Relaxed surfaces of ZrNbSb (Pnma)

Miller indices refer to the conventional cell with roughly a = 7.3 Å, b = 4.0 Å, c = 8.7 Å. A slab's termination, or an adsorbate's site, needn't be the most stable one. Unless it was free, the lattice is the bulk crystal's, which may come from another functional.

A (112) slab (16 Nb, 16 Sb and 16 Zr atoms), relaxed in r2SCAN:
48
Lattice="8.2958 0 0 3.5041 11.2282 0 0 0 24.638" pbc="T T F"
Sb 8.027 9.657 7.306
Sb 3.17 7.087 7.441
Nb 6.261 0.448 7.939
Zr 5.307 9.013 8.09
Sb 5.525 3.051 8.328
Nb 3.022 4.399 8.433
Zr 8.421 3.384 8.505
Nb 5.491 5.785 8.505
Zr 8.631 6.931 8.545
Sb 0.64 0.453 8.643
Zr 3.462 1.039 8.781
Nb 10.599 9.393 9.02
Nb 8.127 9.895 10.215
Sb 6.418 7.683 10.296
Sb 9.713 5.087 10.509
Zr 3.57 7.068 10.524
Zr 6.692 1.255 10.71
Nb 1.358 2.34 10.918
Nb 3.952 3.72 10.852
Zr 6.823 4.828 10.98
Zr 5.16 10.301 11.229
Sb 3.892 1.055 11.642
Nb 8.937 7.503 11.618
Sb 10.641 9.72 11.77
Sb 4.663 5.593 12.868
Sb 7.908 3.029 12.996
Nb 6.367 7.81 13.02
Zr 1.848 5.011 13.409
Nb 2.146 1.744 13.72
Zr 8.481 10.484 13.658
Nb 7.848 0.364 13.785
Zr 5.108 2.83 13.928
Zr 3.438 8.244 14.114
Sb 5.591 10.226 14.128
Sb 8.886 7.63 14.342
Nb 7.177 5.417 14.423
Nb 4.705 5.919 15.618
Zr 8.338 3.045 15.857
Sb 2.865 3.631 15.995
Zr 3.378 0.701 16.132
Zr 6.673 8.382 16.093
Nb 9.814 9.527 16.133
Nb 3.987 10.913 16.205
Sb 6.275 1.033 16.309
Zr 9.998 6.299 16.548
Nb 5.539 3.636 16.699
Sb 3.839 8.226 17.197
Sb 7.277 5.656 17.332
